Relaxed surfaces of RhI3 (C2/m)

Miller indices refer to the conventional cell with roughly a = 6.9 Å, b = 11.9 Å, c = 7.1 Å, beta = 107.2°. A slab's termination, or an adsorbate's site, needn't be the most stable one. Unless it was free, the lattice is the bulk crystal's, which may come from another functional.

A (001) slab (12 I and 4 Rh atoms), relaxed in r2SCAN+rVV10:
16
Lattice="6.7979 0 0 3.3982 5.8876 0 0 0 23.8915" pbc="T T F"
I 1.853 0.955 7.168
I 5.251 2.679 7.164
I 8.443 4.76 7.168
Rh 4.048 0.838 8.679
Rh 7.446 2.801 8.679
I 6.246 0.956 10.2
I 2.85 2.687 10.184
I 6.444 4.763 10.184
I 4.004 0.688 13.707
I 7.599 2.763 13.707
I 4.202 4.495 13.692
Rh 3.002 2.65 15.212
Rh 6.4 4.612 15.212
I 2.006 0.69 16.724
I 5.198 2.771 16.727
I 8.596 4.495 16.724
